Crystal record: Mg4NiSTe4 (I-4)

This crystal was derived from Mg4MnSTe4 (I-4; itself a constructed crystal) by replacing Mn by Ni.

Method
The geometry is from r2SCAN (VASP, 500 eV cutoff) under symmetry constraints. Single-point runs followed with rVV10+SOC (VASP). Values from PBEsol (Quantum ESPRESSO) follow a separate relaxation.

Computing times, on virtual CPUs of a shared Intel Xeon server
Method | k-points | One run
r2SCAN (VASP) | 6×6×6 | not given
r2SCAN (GPAW) | 6×6×6 | 10 min on 8 CPUs
PBEsol (Quantum ESPRESSO) | 6×6×6 | not given
rVV10+SOC (VASP) | 6×6×6 | not given
LAK (VASP) | 6×6×6 | not given
mBEEF (VASP) | 6×6×6 | not given
PBEsol+DMFT (w2dynamics) | 6×6×6 | not given
One run is the wall time to compute the 10-atom cell from scratch, at fixed geometry with those k-points, plus any analysis of its bands, orbitals and charges, which differs between methods. DMFT's k-points and times are for primitive cells, which can have fewer atoms, and one run covers its bands and all the iterations of its loop.

r2SCAN tends to overstate a metal's moments. The formation energy's elemental references include the S8 molecule. The density of states is a broadened average over interpolated bands, and can be 20% or more from the value at the Fermi level itself. The spins were started parallel, and another order may lie lower.

Properties
Formation energy (eV/atom): r2SCAN gives −0.887, PBEsol gives −0.657
Spin moment per atom (μB): r2SCAN gives 0.20, PBEsol gives 0.20, rVV10+SOC gives 0.19
Volume per atom (Å³): r2SCAN gives 29.56, PBEsol gives 29.08
Density of states at E_F (states/eV per atom): r2SCAN gives 0.43, PBEsol gives 0.53, rVV10+SOC gives 0.53

It has no band gap in r2SCAN, and the states at the Fermi level are mainly Ni d. The hybrid HSE06 in the program VASP has no result, as it failed a test of convergence. Dynamical mean-field theory (PBEsol+DMFT in w2dynamics; U = 8.5 eV and J = 0.93 eV on Ni d; a static U of 3 eV on S p and 2 eV on Te p) describes the paramagnet at 600 K. Such results depend on U and J, and some true Mott insulators stay metals. The paramagnet is a metal whose quasiparticles are damped, so its mass enhancement is rough. It has a mass enhancement of 1.6 and unscreened d moments of up to 0.8 μB.

Stability
At 0 K, the machine-learned potential PET-OMat-S finds no imaginary vibration in a supercell of 80 atoms.

Structure
The crystal is tetragonal (I-4). Its primitive cell in extended XYZ format, in Å:
10
Lattice="-4.9142 4.9142 3.0598 4.9142 -4.9142 3.0598 4.9142 4.9142 -3.0598" pbc="T T T"
Mg 3.052 0.875 3.227
Mg -0.875 3.052 2.892
Mg 1.862 4.039 0.168
Mg 5.79 1.862 -0.168
S 0 4.914 1.53
Ni 0 0 0
Te 2.985 5.852 -1.658
Te 3.977 2.985 1.658
Te 1.929 -0.937 1.402
Te 0.937 1.929 4.718